Relaxed point defects in MnHf (Pm-3m)

Each is one defect in a periodic cell, named by the atoms that it adds and removes. Nearby atoms may have rearranged, and its site needn't be the most stable one. Unless it was free, the lattice is the bulk crystal's, which may come from another functional.

One interstitial H atom (HHf16Mn16, net moment 38.6 μB), relaxed in r2SCAN with the lattice free:
33
Lattice="6.6144 6.6144 0 0 6.6144 6.5584 6.6144 -6.6144 0" pbc="T T T"
Mn 3.31 -0.027 0.211
Mn 9.924 -0.027 0.211
H 6.617 -3.334 1.625
Hf 4.993 -1.711 1.625
Hf 8.24 -1.711 1.625
Hf 1.626 1.657 1.625
Hf 5.028 1.691 1.625
Hf 8.206 1.691 1.625
Hf 11.608 1.657 1.625
Hf 5.028 4.869 1.625
Hf 8.206 4.869 1.625
Mn 3.31 -0.027 3.038
Mn 9.924 -0.027 3.038
Mn 6.617 -0.037 3.254
Mn 3.299 3.28 3.254
Mn 9.934 3.28 3.254
Mn 6.617 6.598 3.254
Mn 6.617 3.28 3.506
Mn 6.617 9.895 3.509
Hf 4.904 1.567 4.903
Hf 8.33 1.567 4.903
Hf 1.716 4.994 4.905
Hf 4.904 4.994 4.903
Hf 8.33 4.994 4.903
Hf 11.518 4.994 4.905
Hf 4.904 8.182 4.905
Hf 8.33 8.182 4.905
Mn 6.617 3.28 6.299
Mn 6.617 9.895 6.301
Mn 6.617 6.577 6.554
Mn 3.299 9.895 6.554
Mn 9.934 9.895 6.554
Mn 6.617 13.212 6.554
